Relaxed structures from a DFT study of CH3F adsorbed on Si-terminated tetragonal WSi2(112)

They can include metastable forms and reference structures, such as a clean host or a free molecule. Learned potentials proposed many of the starting structures, and made any amorphous part.

A slab (CFH3Si60W24), relaxed in rev-vdW-DF2 with the first 48 atoms held:
89
Lattice="12.8777 0 0 -3.2607 9.6582 0 0 0 25" pbc="T T F"
Si 3.079 3.092 6
Si 9.518 3.092 6
Si -0.154 6.311 6
Si 6.285 6.311 6
Si 3.051 9.531 6
Si 9.49 9.531 6
Si 5.51 2.3 6.67
Si 11.949 2.3 6.67
Si 2.276 5.519 6.67
Si 8.715 5.519 6.67
Si -0.957 8.739 6.67
Si 5.482 8.739 6.67
W 1.479 1.485 7.322
W 7.918 1.485 7.322
W 4.685 4.705 7.322
W 11.124 4.705 7.322
W 1.451 7.924 7.322
W 7.89 7.924 7.322
Si 3.887 0.671 7.973
Si 10.326 0.671 7.973
Si 0.654 3.89 7.973
Si 7.093 3.89 7.973
Si 3.86 7.109 7.973
Si 10.299 7.109 7.973
Si 3.085 3.098 8.643
Si 9.524 3.098 8.643
Si -0.148 6.317 8.643
Si 6.29 6.317 8.643
Si 3.057 9.537 8.643
Si 9.496 9.537 8.643
W 5.493 2.283 9.294
W 11.932 2.283 9.294
W 2.26 5.503 9.294
W 8.699 5.503 9.294
W -0.973 8.722 9.294
W 5.465 8.722 9.294
Si 1.462 1.468 9.946
Si 7.901 1.468 9.946
Si 4.668 4.688 9.946
Si 11.107 4.688 9.946
Si 1.435 7.907 9.946
Si 7.874 7.907 9.946
Si 3.893 0.676 10.616
Si 10.332 0.676 10.616
Si 0.66 3.896 10.616
Si 7.099 3.896 10.616
Si 3.866 7.115 10.616
Si 10.304 7.115 10.616
W 3.077 3.09 11.27
W 9.516 3.089 11.266
W -0.156 6.31 11.27
W 6.283 6.309 11.27
W 3.05 9.529 11.269
W 9.488 9.529 11.27
Si 5.506 2.298 11.882
Si 11.944 2.298 11.88
Si 2.272 5.518 11.881
Si 8.709 5.519 11.88
Si -0.962 8.738 11.881
Si 5.476 8.739 11.882
Si 1.464 1.456 12.766
Si 7.903 1.456 12.768
Si 4.67 4.675 12.763
Si 11.11 4.675 12.761
Si 1.437 7.896 12.766
Si 7.876 7.894 12.764
W 3.917 0.704 13.176
W 10.357 0.705 13.177
W 0.683 3.923 13.177
W 7.125 3.923 13.178
W 3.89 7.142 13.177
W 10.329 7.143 13.177
Si 3.086 3.056 13.884
Si 9.529 3.052 13.883
Si -0.147 6.274 13.886
Si 6.294 6.269 13.885
Si 3.061 9.495 13.885
Si 9.499 9.495 13.886
Si -0.754 2.233 14.386
Si 5.686 2.23 14.39
Si 2.459 5.448 14.388
Si 8.924 5.426 14.381
Si 5.685 8.648 14.389
Si -0.772 8.665 14.388
H 8.786 1.005 16.844
F 9.41 2.943 16.941
H 7.495 2.251 17.038
C 8.507 1.945 17.343
H 8.57 1.841 18.434

A slab (CFH3Si60W24), relaxed in rev-vdW-DF2 with the first 48 atoms held:
89
Lattice="12.8777 0 0 -3.2607 9.6582 0 0 0 25" pbc="T T F"
Si 3.079 3.092 6
Si 9.518 3.092 6
Si -0.154 6.311 6
Si 6.285 6.311 6
Si 3.051 9.531 6
Si 9.49 9.531 6
Si 5.51 2.3 6.67
Si 11.949 2.3 6.67
Si 2.276 5.519 6.67
Si 8.715 5.519 6.67
Si -0.957 8.739 6.67
Si 5.482 8.739 6.67
W 1.479 1.485 7.322
W 7.918 1.485 7.322
W 4.685 4.705 7.322
W 11.124 4.705 7.322
W 1.451 7.924 7.322
W 7.89 7.924 7.322
Si 3.887 0.671 7.973
Si 10.326 0.671 7.973
Si 0.654 3.89 7.973
Si 7.093 3.89 7.973
Si 3.86 7.109 7.973
Si 10.299 7.109 7.973
Si 3.085 3.098 8.643
Si 9.524 3.098 8.643
Si -0.148 6.317 8.643
Si 6.29 6.317 8.643
Si 3.057 9.537 8.643
Si 9.496 9.537 8.643
W 5.493 2.283 9.294
W 11.932 2.283 9.294
W 2.26 5.503 9.294
W 8.699 5.503 9.294
W -0.973 8.722 9.294
W 5.465 8.722 9.294
Si 1.462 1.468 9.946
Si 7.901 1.468 9.946
Si 4.668 4.688 9.946
Si 11.107 4.688 9.946
Si 1.435 7.907 9.946
Si 7.874 7.907 9.946
Si 3.893 0.676 10.616
Si 10.332 0.676 10.616
Si 0.66 3.896 10.616
Si 7.099 3.896 10.616
Si 3.866 7.115 10.616
Si 10.304 7.115 10.616
W 3.077 3.09 11.27
W 9.516 3.09 11.271
W -0.156 6.308 11.271
W 6.283 6.309 11.27
W 3.049 9.528 11.27
W 9.488 9.528 11.271
Si 5.505 2.299 11.883
Si 11.943 2.299 11.881
Si 2.272 5.518 11.882
Si 8.709 5.519 11.881
Si -0.963 8.739 11.869
Si 5.477 8.737 11.882
Si 1.463 1.456 12.761
Si 7.904 1.457 12.763
Si 4.67 4.675 12.764
Si 11.11 4.675 12.761
Si 1.44 7.892 12.763
Si 7.875 7.894 12.763
W 3.917 0.704 13.178
W 10.356 0.704 13.178
W 0.685 3.922 13.178
W 7.122 3.923 13.177
W 3.89 7.143 13.177
W 10.329 7.143 13.178
Si 3.087 3.051 13.885
Si 9.527 3.051 13.887
Si -0.144 6.267 13.887
Si 6.294 6.272 13.885
Si 3.063 9.495 13.881
Si 9.496 9.49 13.889
Si -0.729 2.215 14.387
Si 5.702 2.222 14.395
Si 2.474 5.434 14.391
Si 8.916 5.433 14.384
Si -0.757 8.651 14.356
Si 5.675 8.658 14.391
H 2.174 7.837 16.681
H 1.431 9.45 17.01
F 0.176 7.844 17.095
C 1.455 8.39 17.303
H 1.702 8.287 18.368

A slab (CFH3Si60W24), relaxed in rev-vdW-DF2 with the first 48 atoms held:
89
Lattice="12.8777 0 0 -3.2607 9.6582 0 0 0 25" pbc="T T F"
Si 3.079 3.092 6
Si 9.518 3.092 6
Si -0.154 6.311 6
Si 6.285 6.311 6
Si 3.051 9.531 6
Si 9.49 9.531 6
Si 5.51 2.3 6.67
Si 11.949 2.3 6.67
Si 2.276 5.519 6.67
Si 8.715 5.519 6.67
Si -0.957 8.739 6.67
Si 5.482 8.739 6.67
W 1.479 1.485 7.322
W 7.918 1.485 7.322
W 4.685 4.705 7.322
W 11.124 4.705 7.322
W 1.451 7.924 7.322
W 7.89 7.924 7.322
Si 3.887 0.671 7.973
Si 10.326 0.671 7.973
Si 0.654 3.89 7.973
Si 7.093 3.89 7.973
Si 3.86 7.109 7.973
Si 10.299 7.109 7.973
Si 3.085 3.098 8.643
Si 9.524 3.098 8.643
Si -0.148 6.317 8.643
Si 6.29 6.317 8.643
Si 3.057 9.537 8.643
Si 9.496 9.537 8.643
W 5.493 2.283 9.294
W 11.932 2.283 9.294
W 2.26 5.503 9.294
W 8.699 5.503 9.294
W -0.973 8.722 9.294
W 5.465 8.722 9.294
Si 1.462 1.468 9.946
Si 7.901 1.468 9.946
Si 4.668 4.688 9.946
Si 11.107 4.688 9.946
Si 1.435 7.907 9.946
Si 7.874 7.907 9.946
Si 3.893 0.676 10.616
Si 10.332 0.676 10.616
Si 0.66 3.896 10.616
Si 7.099 3.896 10.616
Si 3.866 7.115 10.616
Si 10.304 7.115 10.616
W 3.077 3.09 11.269
W 9.516 3.09 11.27
W -0.156 6.309 11.27
W 6.282 6.308 11.266
W 3.05 9.528 11.27
W 9.488 9.529 11.27
Si 5.504 2.3 11.882
Si 11.943 2.299 11.881
Si 2.273 5.518 11.882
Si 8.711 5.518 11.88
Si -0.962 8.738 11.881
Si 5.476 8.738 11.88
Si 1.464 1.457 12.766
Si 7.904 1.456 12.764
Si 4.67 4.675 12.768
Si 11.108 4.676 12.766
Si 1.436 7.895 12.763
Si 7.876 7.894 12.76
W 3.917 0.703 13.177
W 10.356 0.704 13.177
W 0.684 3.923 13.176
W 7.123 3.925 13.177
W 3.892 7.142 13.178
W 10.328 7.143 13.178
Si 3.089 3.056 13.885
Si 9.527 3.057 13.886
Si -0.147 6.275 13.884
Si 6.295 6.271 13.883
Si 3.061 9.488 13.885
Si 9.498 9.494 13.886
Si -0.744 2.227 14.388
Si 5.714 2.208 14.388
Si 2.454 5.449 14.389
Si 8.89 5.453 14.386
Si 5.691 8.645 14.381
Si -0.774 8.667 14.388
H 5.518 4.22 16.824
F 6.164 6.15 16.939
H 4.244 5.475 17.062
C 5.258 5.154 17.342
H 5.342 5.032 18.43

A slab (CFH3Si60W24), relaxed in rev-vdW-DF2 with the first 48 atoms held:
89
Lattice="12.8777 0 0 -3.2607 9.6582 0 0 0 25" pbc="T T F"
Si 3.079 3.092 6
Si 9.518 3.092 6
Si -0.154 6.311 6
Si 6.285 6.311 6
Si 3.051 9.531 6
Si 9.49 9.531 6
Si 5.51 2.3 6.67
Si 11.949 2.3 6.67
Si 2.276 5.519 6.67
Si 8.715 5.519 6.67
Si -0.957 8.739 6.67
Si 5.482 8.739 6.67
W 1.479 1.485 7.322
W 7.918 1.485 7.322
W 4.685 4.705 7.322
W 11.124 4.705 7.322
W 1.451 7.924 7.322
W 7.89 7.924 7.322
Si 3.887 0.671 7.973
Si 10.326 0.671 7.973
Si 0.654 3.89 7.973
Si 7.093 3.89 7.973
Si 3.86 7.109 7.973
Si 10.299 7.109 7.973
Si 3.085 3.098 8.643
Si 9.524 3.098 8.643
Si -0.148 6.317 8.643
Si 6.29 6.317 8.643
Si 3.057 9.537 8.643
Si 9.496 9.537 8.643
W 5.493 2.283 9.294
W 11.932 2.283 9.294
W 2.26 5.503 9.294
W 8.699 5.503 9.294
W -0.973 8.722 9.294
W 5.465 8.722 9.294
Si 1.462 1.468 9.946
Si 7.901 1.468 9.946
Si 4.668 4.688 9.946
Si 11.107 4.688 9.946
Si 1.435 7.907 9.946
Si 7.874 7.907 9.946
Si 3.893 0.676 10.616
Si 10.332 0.676 10.616
Si 0.66 3.896 10.616
Si 7.099 3.896 10.616
Si 3.866 7.115 10.616
Si 10.304 7.115 10.616
W 3.077 3.09 11.27
W 9.516 3.09 11.27
W -0.156 6.309 11.27
W 6.283 6.309 11.27
W 3.05 9.529 11.27
W 9.488 9.528 11.266
Si 5.505 2.299 11.881
Si 11.942 2.299 11.88
Si 2.271 5.519 11.881
Si 8.71 5.519 11.882
Si -0.962 8.737 11.88
Si 5.478 8.738 11.882
Si 1.465 1.456 12.76
Si 7.903 1.456 12.764
Si 4.67 4.676 12.766
Si 11.11 4.675 12.764
Si 1.436 7.896 12.766
Si 7.876 7.895 12.768
W 3.916 0.704 13.177
W 10.358 0.703 13.178
W 0.684 3.923 13.177
W 7.123 3.923 13.177
W 3.889 7.143 13.176
W 10.329 7.144 13.177
Si 3.086 3.055 13.886
Si 9.527 3.05 13.885
Si -0.145 6.276 13.886
Si 6.294 6.276 13.885
Si 3.058 9.495 13.884
Si 9.501 9.491 13.883
Si -0.721 2.207 14.381
Si 5.692 2.229 14.388
Si 2.46 5.447 14.388
Si 8.917 5.429 14.389
Si -0.782 8.673 14.386
Si 5.659 8.669 14.389
H 8.72 7.468 16.826
F 9.382 9.393 16.934
H 7.454 8.736 17.038
C 8.462 8.409 17.334
H 8.53 8.295 18.424

A slab (CFH3Si60W24), relaxed in rev-vdW-DF2 with the first 48 atoms held:
89
Lattice="12.8777 0 0 -3.2607 9.6582 0 0 0 25" pbc="T T F"
Si 3.079 3.092 6
Si 9.518 3.092 6
Si -0.154 6.311 6
Si 6.285 6.311 6
Si 3.051 9.531 6
Si 9.49 9.531 6
Si 5.51 2.3 6.67
Si 11.949 2.3 6.67
Si 2.276 5.519 6.67
Si 8.715 5.519 6.67
Si -0.957 8.739 6.67
Si 5.482 8.739 6.67
W 1.479 1.485 7.322
W 7.918 1.485 7.322
W 4.685 4.705 7.322
W 11.124 4.705 7.322
W 1.451 7.924 7.322
W 7.89 7.924 7.322
Si 3.887 0.671 7.973
Si 10.326 0.671 7.973
Si 0.654 3.89 7.973
Si 7.093 3.89 7.973
Si 3.86 7.109 7.973
Si 10.299 7.109 7.973
Si 3.085 3.098 8.643
Si 9.524 3.098 8.643
Si -0.148 6.317 8.643
Si 6.29 6.317 8.643
Si 3.057 9.537 8.643
Si 9.496 9.537 8.643
W 5.493 2.283 9.294
W 11.932 2.283 9.294
W 2.26 5.503 9.294
W 8.699 5.503 9.294
W -0.973 8.722 9.294
W 5.465 8.722 9.294
Si 1.462 1.468 9.946
Si 7.901 1.468 9.946
Si 4.668 4.688 9.946
Si 11.107 4.688 9.946
Si 1.435 7.907 9.946
Si 7.874 7.907 9.946
Si 3.893 0.676 10.616
Si 10.332 0.676 10.616
Si 0.66 3.896 10.616
Si 7.099 3.896 10.616
Si 3.866 7.115 10.616
Si 10.304 7.115 10.616
W 3.077 3.09 11.27
W 9.516 3.09 11.27
W -0.156 6.309 11.27
W 6.283 6.309 11.27
W 3.05 9.529 11.27
W 9.488 9.528 11.266
Si 5.505 2.299 11.881
Si 11.942 2.299 11.88
Si 2.271 5.519 11.881
Si 8.71 5.519 11.882
Si -0.961 8.737 11.88
Si 5.479 8.737 11.882
Si 1.465 1.456 12.761
Si 7.903 1.456 12.763
Si 4.67 4.676 12.766
Si 11.11 4.675 12.764
Si 1.436 7.895 12.766
Si 7.876 7.895 12.768
W 3.917 0.704 13.177
W 10.358 0.703 13.178
W 0.684 3.923 13.177
W 7.123 3.923 13.177
W 3.889 7.143 13.176
W 10.329 7.144 13.177
Si 9.527 3.05 13.885
Si 3.086 3.055 13.886
Si -0.145 6.276 13.886
Si 6.294 6.275 13.885
Si 3.059 9.495 13.884
Si 9.501 9.491 13.883
Si -0.721 2.207 14.381
Si 5.693 2.228 14.388
Si 2.462 5.446 14.388
Si 8.919 5.428 14.389
Si -0.781 8.672 14.386
Si 5.659 8.669 14.389
H 8.673 7.478 16.779
F 9.383 9.382 16.941
H 7.448 8.762 17.106
C 8.46 8.4 17.339
H 8.575 8.235 18.419
